Relaxed structures from a DFT study of OH adsorbed on bare Ta(110)

They can include metastable forms and reference structures, such as a clean host or a free molecule. Learned potentials proposed many of the starting structures, and made any amorphous part.

A slab (HOTa64), relaxed in r2SCAN+rVV10 with the first 32 atoms held:
66
Lattice="11.4097 0 0 -3.8032 10.7572 0 0 0 24" pbc="T T F"
Ta 0.951 1.345 5
Ta 3.803 1.345 5
Ta 6.656 1.345 5
Ta 9.508 1.345 5
Ta 0 4.034 5
Ta 2.852 4.034 5
Ta 5.705 4.034 5
Ta 8.557 4.034 5
Ta -0.951 6.723 5
Ta 1.902 6.723 5
Ta 4.754 6.723 5
Ta 7.606 6.723 5
Ta -1.902 9.412 5
Ta 0.951 9.412 5
Ta 3.803 9.412 5
Ta 6.656 9.412 5
Ta 0 0 7.329
Ta 2.852 0 7.329
Ta 5.705 0 7.329
Ta 8.557 0 7.329
Ta -0.951 2.689 7.329
Ta 1.902 2.689 7.329
Ta 4.754 2.689 7.329
Ta 7.606 2.689 7.329
Ta -1.902 5.379 7.329
Ta 0.951 5.379 7.329
Ta 3.803 5.379 7.329
Ta 6.656 5.379 7.329
Ta -2.852 8.068 7.329
Ta 0 8.068 7.329
Ta 2.852 8.068 7.329
Ta 5.705 8.068 7.329
Ta 0.957 1.343 9.64
Ta 3.8 1.345 9.635
Ta 6.654 1.347 9.649
Ta 9.514 1.34 9.645
Ta 8.555 4.035 9.648
Ta -0.958 6.725 9.648
Ta 1.889 6.732 9.65
Ta 7.605 6.726 9.635
Ta 0.947 9.419 9.649
Ta 6.66 9.407 9.64
Ta -0.005 4.036 9.651
Ta 2.839 4.045 9.651
Ta 5.698 4.039 9.68
Ta 4.739 6.732 9.65
Ta -1.898 9.41 9.653
Ta 3.799 9.416 9.651
Ta 2.874 0.016 11.881
Ta 5.712 0.024 11.894
Ta 7.664 2.649 11.857
Ta -0.939 2.671 11.887
Ta 1.882 2.707 11.867
Ta 4.719 2.67 11.936
Ta 0.925 5.409 11.898
Ta 3.731 5.43 11.901
Ta 6.662 5.418 11.936
Ta 9.488 5.364 11.894
Ta 8.549 8.043 11.881
Ta -0.026 8.086 11.887
Ta 2.816 8.082 11.898
Ta 5.682 8.081 11.867
Ta -3.793 10.75 11.874
Ta 4.775 10.752 11.887
O 5.246 4.358 13.229
H 5.216 4.383 14.193

A slab (HOTa64), relaxed in r2SCAN+rVV10 with the first 32 atoms held:
66
Lattice="11.4097 0 0 -3.8032 10.7572 0 0 0 24" pbc="T T F"
Ta 0.951 1.345 5
Ta 3.803 1.345 5
Ta 6.656 1.345 5
Ta 9.508 1.345 5
Ta 0 4.034 5
Ta 2.852 4.034 5
Ta 5.705 4.034 5
Ta 8.557 4.034 5
Ta -0.951 6.723 5
Ta 1.902 6.723 5
Ta 4.754 6.723 5
Ta 7.606 6.723 5
Ta -1.902 9.412 5
Ta 0.951 9.412 5
Ta 3.803 9.412 5
Ta 6.656 9.412 5
Ta 0 0 7.329
Ta 2.852 0 7.329
Ta 5.705 0 7.329
Ta 8.557 0 7.329
Ta -0.951 2.689 7.329
Ta 1.902 2.689 7.329
Ta 4.754 2.689 7.329
Ta 7.606 2.689 7.329
Ta -1.902 5.379 7.329
Ta 0.951 5.379 7.329
Ta 3.803 5.379 7.329
Ta 6.656 5.379 7.329
Ta -2.852 8.068 7.329
Ta 0 8.068 7.329
Ta 2.852 8.068 7.329
Ta 5.705 8.068 7.329
Ta 3.798 1.347 9.649
Ta 6.66 1.34 9.645
Ta 9.518 1.336 9.637
Ta 0.95 1.354 9.646
Ta 2.843 4.042 9.636
Ta 8.546 4.035 9.648
Ta 4.742 6.725 9.648
Ta 7.597 6.728 9.648
Ta 0.944 9.428 9.64
Ta 3.804 9.403 9.635
Ta 6.659 9.407 9.642
Ta 5.701 4.037 9.657
Ta -0.009 4.055 9.672
Ta -0.966 6.736 9.678
Ta 1.876 6.735 9.668
Ta -1.909 9.423 9.652
Ta 0.023 0.015 11.872
Ta 2.873 0.037 11.901
Ta 4.852 2.648 11.884
Ta 7.666 2.638 11.879
Ta 10.453 2.703 11.857
Ta 3.706 5.379 11.946
Ta 6.613 5.357 11.928
Ta 9.382 5.398 11.913
Ta 2.806 8.105 11.877
Ta 5.685 8.051 11.873
Ta 8.509 8.089 11.895
Ta -0.069 8.189 11.916
Ta 4.777 10.709 11.877
Ta 1.933 10.753 11.887
Ta 1.88 2.773 11.96
Ta 0.759 5.525 11.975
H 5.144 4.387 12.951
O 2.202 4.467 13.002

A slab (HOTa64), relaxed in rev-vdW-DF2 with the first 32 atoms held:
66
Lattice="11.4314 0 0 -3.8105 10.7776 0 0 0 24.0456" pbc="T T F"
Ta 0.953 1.348 5.009
Ta 3.81 1.348 5.009
Ta 6.669 1.348 5.009
Ta 9.526 1.348 5.009
Ta 0 4.042 5.009
Ta 2.857 4.042 5.009
Ta 5.716 4.042 5.009
Ta 8.573 4.042 5.009
Ta -0.953 6.736 5.009
Ta 1.906 6.736 5.009
Ta 4.763 6.736 5.009
Ta 7.621 6.736 5.009
Ta -1.906 9.43 5.009
Ta 0.953 9.43 5.009
Ta 3.81 9.43 5.009
Ta 6.669 9.43 5.009
Ta 0 0 7.343
Ta 2.857 0 7.343
Ta 5.716 0 7.343
Ta 8.573 0 7.343
Ta -0.953 2.694 7.343
Ta 1.906 2.694 7.343
Ta 4.763 2.694 7.343
Ta 7.621 2.694 7.343
Ta -1.906 5.389 7.343
Ta 0.953 5.389 7.343
Ta 3.81 5.389 7.343
Ta 6.669 5.389 7.343
Ta -2.857 8.083 7.343
Ta 0 8.083 7.343
Ta 2.857 8.083 7.343
Ta 5.716 8.083 7.343
Ta 3.813 1.344 9.669
Ta 6.671 1.343 9.666
Ta 0.948 1.354 9.658
Ta 9.522 1.35 9.669
Ta 0.001 4.042 9.655
Ta 2.872 4.033 9.669
Ta 5.728 4.033 9.668
Ta 8.579 4.041 9.666
Ta -0.951 6.734 9.668
Ta 1.911 6.732 9.705
Ta 4.776 6.725 9.669
Ta 7.625 6.735 9.668
Ta -1.911 9.435 9.665
Ta 0.955 9.43 9.668
Ta 3.81 9.43 9.655
Ta 6.66 9.432 9.659
Ta 2.834 0.012 11.905
Ta 11.421 0.008 11.892
Ta -0.945 2.722 11.897
Ta 1.924 2.686 11.885
Ta 4.796 2.679 11.915
Ta 7.646 2.677 11.906
Ta 3.89 5.333 11.919
Ta -1.889 5.401 11.912
Ta 6.694 5.362 11.915
Ta -0.06 8.126 11.872
Ta 5.73 8.068 11.885
Ta 8.555 8.101 11.905
Ta 1.899 10.758 11.912
Ta 4.739 10.761 11.897
Ta 0.94 5.362 11.96
Ta 2.879 8.104 11.96
O 2.406 6.382 13.264
H 2.431 6.364 14.238

A slab (HOTa64), relaxed in vdW-DF2 with the first 32 atoms held:
66
Lattice="11.7143 0 0 -3.9048 11.0444 0 0 0 24.6408" pbc="T T F"
Ta 0.976 1.381 5.133
Ta 3.905 1.381 5.133
Ta 6.834 1.381 5.133
Ta 9.762 1.381 5.133
Ta 0 4.142 5.133
Ta 2.928 4.142 5.133
Ta 5.857 4.142 5.133
Ta 8.786 4.142 5.133
Ta -0.976 6.902 5.133
Ta 1.953 6.902 5.133
Ta 4.881 6.902 5.133
Ta 7.809 6.902 5.133
Ta -1.953 9.663 5.133
Ta 0.976 9.663 5.133
Ta 3.905 9.663 5.133
Ta 6.834 9.663 5.133
Ta 0 0 7.525
Ta 2.928 0 7.525
Ta 5.857 0 7.525
Ta 8.786 0 7.525
Ta -0.976 2.761 7.525
Ta 1.953 2.761 7.525
Ta 4.881 2.761 7.525
Ta 7.809 2.761 7.525
Ta -1.953 5.523 7.525
Ta 0.976 5.523 7.525
Ta 3.905 5.523 7.525
Ta 6.834 5.523 7.525
Ta -2.928 8.283 7.525
Ta 0 8.283 7.525
Ta 2.928 8.283 7.525
Ta 5.857 8.283 7.525
Ta 0.972 1.386 9.896
Ta 3.907 1.376 9.905
Ta 6.837 1.375 9.904
Ta 9.758 1.383 9.911
Ta 0.001 4.142 9.893
Ta 2.945 4.133 9.909
Ta 5.87 4.133 9.908
Ta 8.793 4.14 9.904
Ta -0.973 6.899 9.905
Ta 1.958 6.899 9.944
Ta 4.895 6.891 9.909
Ta 7.814 6.902 9.905
Ta -1.958 9.668 9.902
Ta 0.981 9.663 9.905
Ta 3.904 9.663 9.894
Ta 6.827 9.666 9.897
Ta 2.902 0.011 12.194
Ta 11.702 0.009 12.182
Ta 1.975 2.747 12.173
Ta 4.918 2.743 12.204
Ta 7.843 2.738 12.192
Ta -0.964 2.796 12.187
Ta 4.01 5.448 12.206
Ta -1.929 5.536 12.202
Ta 0.954 5.492 12.249
Ta 6.863 5.494 12.204
Ta -0.065 8.329 12.157
Ta 2.95 8.314 12.249
Ta 5.878 8.267 12.173
Ta 8.766 8.305 12.194
Ta 1.947 11.017 12.202
Ta 4.852 11.021 12.187
O 2.49 6.522 13.575
H 2.517 6.504 14.546

A slab (HOTa64), relaxed in RPBE with the first 32 atoms held:
66
Lattice="11.5683 0 0 -3.8561 10.9067 0 0 0 24.3336" pbc="T T F"
Ta 0.964 1.364 5.069
Ta 3.856 1.364 5.069
Ta 6.748 1.364 5.069
Ta 9.64 1.364 5.069
Ta 0 4.09 5.069
Ta 2.892 4.09 5.069
Ta 5.784 4.09 5.069
Ta 8.676 4.09 5.069
Ta -0.964 6.816 5.069
Ta 1.928 6.816 5.069
Ta 4.82 6.816 5.069
Ta 7.712 6.816 5.069
Ta -1.928 9.543 5.069
Ta 0.964 9.543 5.069
Ta 3.856 9.543 5.069
Ta 6.748 9.543 5.069
Ta 0 0 7.431
Ta 2.892 0 7.431
Ta 5.784 0 7.431
Ta 8.676 0 7.431
Ta -0.964 2.726 7.431
Ta 1.928 2.726 7.431
Ta 4.82 2.726 7.431
Ta 7.712 2.726 7.431
Ta -1.928 5.454 7.431
Ta 0.964 5.454 7.431
Ta 3.856 5.454 7.431
Ta 6.748 5.454 7.431
Ta -2.892 8.18 7.431
Ta 0 8.18 7.431
Ta 2.892 8.18 7.431
Ta 5.784 8.18 7.431
Ta 0.96 1.369 9.774
Ta 3.859 1.36 9.785
Ta 6.752 1.357 9.783
Ta 9.637 1.366 9.788
Ta 0.002 4.09 9.771
Ta 2.906 4.082 9.784
Ta 5.796 4.082 9.784
Ta 8.683 4.089 9.782
Ta -0.962 6.815 9.782
Ta 1.934 6.812 9.821
Ta 4.833 6.806 9.784
Ta 7.716 6.815 9.785
Ta -1.933 9.547 9.781
Ta 0.966 9.542 9.782
Ta 3.857 9.541 9.771
Ta 6.742 9.545 9.774
Ta 2.87 0.009 12.04
Ta 11.558 0.007 12.026
Ta 1.948 2.714 12.019
Ta 4.855 2.717 12.048
Ta 7.739 2.708 12.038
Ta -0.953 2.758 12.033
Ta 6.769 5.424 12.048
Ta -1.907 5.468 12.045
Ta -0.064 8.225 12.004
Ta 5.803 8.165 12.019
Ta 8.661 8.198 12.04
Ta 1.922 10.882 12.045
Ta 4.794 10.886 12.033
Ta 0.953 5.417 12.097
Ta 3.932 5.4 12.052
Ta 2.923 8.202 12.097
O 2.421 6.468 13.422
H 2.463 6.439 14.393

A slab (HOTa64), relaxed in rev-vdW-DF2 with the first 32 atoms held:
66
Lattice="11.4314 0 0 -3.8105 10.7776 0 0 0 24.0456" pbc="T T F"
Ta 0.953 1.348 5.009
Ta 3.81 1.348 5.009
Ta 6.669 1.348 5.009
Ta 9.526 1.348 5.009
Ta 0 4.042 5.009
Ta 2.857 4.042 5.009
Ta 5.716 4.042 5.009
Ta 8.573 4.042 5.009
Ta -0.953 6.736 5.009
Ta 1.906 6.736 5.009
Ta 4.763 6.736 5.009
Ta 7.621 6.736 5.009
Ta -1.906 9.43 5.009
Ta 0.953 9.43 5.009
Ta 3.81 9.43 5.009
Ta 6.669 9.43 5.009
Ta 0 0 7.343
Ta 2.857 0 7.343
Ta 5.716 0 7.343
Ta 8.573 0 7.343
Ta -0.953 2.694 7.343
Ta 1.906 2.694 7.343
Ta 4.763 2.694 7.343
Ta 7.621 2.694 7.343
Ta -1.906 5.389 7.343
Ta 0.953 5.389 7.343
Ta 3.81 5.389 7.343
Ta 6.669 5.389 7.343
Ta -2.857 8.083 7.343
Ta 0 8.083 7.343
Ta 2.857 8.083 7.343
Ta 5.716 8.083 7.343
Ta 6.672 1.343 9.665
Ta 9.537 1.34 9.656
Ta 0.955 1.355 9.662
Ta 3.807 1.351 9.67
Ta 2.85 4.05 9.662
Ta 5.713 4.043 9.681
Ta 8.564 4.044 9.668
Ta -0.008 4.062 9.689
Ta -0.967 6.748 9.692
Ta 1.879 6.746 9.686
Ta 4.752 6.734 9.666
Ta 7.614 6.737 9.663
Ta -1.91 9.439 9.667
Ta 0.946 9.444 9.659
Ta 3.812 9.42 9.655
Ta 6.672 9.425 9.659
Ta 0.026 0.017 11.888
Ta 2.883 0.032 11.915
Ta 4.863 2.647 11.909
Ta 7.68 2.645 11.898
Ta -0.95 2.706 11.877
Ta 6.637 5.364 11.945
Ta 9.415 5.41 11.928
Ta 2.816 8.11 11.894
Ta 5.695 8.063 11.889
Ta 8.528 8.099 11.91
Ta -0.067 8.191 11.932
Ta 4.789 10.732 11.894
Ta 1.936 10.768 11.904
Ta 1.892 2.768 11.978
Ta 3.723 5.385 11.968
Ta 0.775 5.525 11.986
H 5.163 4.394 12.982
O 2.219 4.464 13.04

A slab (HOTa64), relaxed in vdW-DF2 with the first 32 atoms held:
66
Lattice="11.7143 0 0 -3.9048 11.0444 0 0 0 24.6408" pbc="T T F"
Ta 0.976 1.381 5.133
Ta 3.905 1.381 5.133
Ta 6.834 1.381 5.133
Ta 9.762 1.381 5.133
Ta 0 4.142 5.133
Ta 2.928 4.142 5.133
Ta 5.857 4.142 5.133
Ta 8.786 4.142 5.133
Ta -0.976 6.902 5.133
Ta 1.953 6.902 5.133
Ta 4.881 6.902 5.133
Ta 7.809 6.902 5.133
Ta -1.953 9.663 5.133
Ta 0.976 9.663 5.133
Ta 3.905 9.663 5.133
Ta 6.834 9.663 5.133
Ta 0 0 7.525
Ta 2.928 0 7.525
Ta 5.857 0 7.525
Ta 8.786 0 7.525
Ta -0.976 2.761 7.525
Ta 1.953 2.761 7.525
Ta 4.881 2.761 7.525
Ta 7.809 2.761 7.525
Ta -1.953 5.523 7.525
Ta 0.976 5.523 7.525
Ta 3.905 5.523 7.525
Ta 6.834 5.523 7.525
Ta -2.928 8.283 7.525
Ta 0 8.283 7.525
Ta 2.928 8.283 7.525
Ta 5.857 8.283 7.525
Ta 0.978 1.387 9.899
Ta 3.902 1.385 9.908
Ta 6.837 1.375 9.903
Ta 9.772 1.373 9.894
Ta 5.853 4.143 9.915
Ta 8.774 4.143 9.904
Ta -0.008 4.163 9.93
Ta 2.921 4.15 9.893
Ta -0.993 6.916 9.936
Ta 1.925 6.913 9.929
Ta 4.87 6.903 9.902
Ta 7.8 6.903 9.905
Ta -1.957 9.675 9.909
Ta 0.969 9.68 9.896
Ta 3.907 9.654 9.894
Ta 6.838 9.658 9.9
Ta 0.032 0.022 12.179
Ta 2.955 0.053 12.207
Ta 4.988 2.711 12.196
Ta 7.872 2.706 12.184
Ta -0.976 2.769 12.167
Ta 6.784 5.493 12.236
Ta 9.634 5.536 12.218
Ta 2.887 8.312 12.185
Ta 5.832 8.257 12.179
Ta 8.735 8.298 12.197
Ta -0.069 8.407 12.222
Ta 1.987 11.039 12.194
Ta 4.911 10.994 12.184
Ta 1.932 2.84 12.267
Ta 3.806 5.528 12.253
Ta 0.769 5.682 12.272
H 5.26 4.514 13.263
O 2.248 4.59 13.316

A slab (HOTa64), relaxed in RPBE with the first 32 atoms held:
66
Lattice="11.5683 0 0 -3.8561 10.9067 0 0 0 24.3336" pbc="T T F"
Ta 0.964 1.364 5.069
Ta 3.856 1.364 5.069
Ta 6.748 1.364 5.069
Ta 9.64 1.364 5.069
Ta 0 4.09 5.069
Ta 2.892 4.09 5.069
Ta 5.784 4.09 5.069
Ta 8.676 4.09 5.069
Ta -0.964 6.816 5.069
Ta 1.928 6.816 5.069
Ta 4.82 6.816 5.069
Ta 7.712 6.816 5.069
Ta -1.928 9.543 5.069
Ta 0.964 9.543 5.069
Ta 3.856 9.543 5.069
Ta 6.748 9.543 5.069
Ta 0 0 7.431
Ta 2.892 0 7.431
Ta 5.784 0 7.431
Ta 8.676 0 7.431
Ta -0.964 2.726 7.431
Ta 1.928 2.726 7.431
Ta 4.82 2.726 7.431
Ta 7.712 2.726 7.431
Ta -1.928 5.454 7.431
Ta 0.964 5.454 7.431
Ta 3.856 5.454 7.431
Ta 6.748 5.454 7.431
Ta -2.892 8.18 7.431
Ta 0 8.18 7.431
Ta 2.892 8.18 7.431
Ta 5.784 8.18 7.431
Ta 0.964 1.375 9.781
Ta 3.853 1.368 9.783
Ta 6.751 1.36 9.781
Ta 9.649 1.355 9.773
Ta -0.008 4.111 9.802
Ta 2.883 4.099 9.771
Ta 5.781 4.091 9.79
Ta 8.666 4.092 9.783
Ta -0.979 6.829 9.811
Ta 1.902 6.828 9.799
Ta 4.806 6.815 9.783
Ta 7.702 6.818 9.784
Ta 3.857 9.534 9.771
Ta 6.751 9.538 9.778
Ta -1.934 9.555 9.788
Ta 0.956 9.558 9.776
Ta 0.026 0.019 12.024
Ta 2.918 0.043 12.049
Ta -0.965 2.74 12.01
Ta 4.924 2.683 12.035
Ta 7.771 2.677 12.032
Ta 2.848 8.209 12.027
Ta 5.76 8.158 12.025
Ta 8.63 8.195 12.044
Ta 1.958 10.901 12.039
Ta 4.844 10.858 12.03
Ta 1.908 2.818 12.117
Ta 3.758 5.445 12.104
Ta 6.705 5.422 12.079
Ta 9.528 5.472 12.062
Ta 0.787 5.593 12.12
Ta -0.067 8.29 12.067
H 5.213 4.452 13.11
O 2.234 4.524 13.188
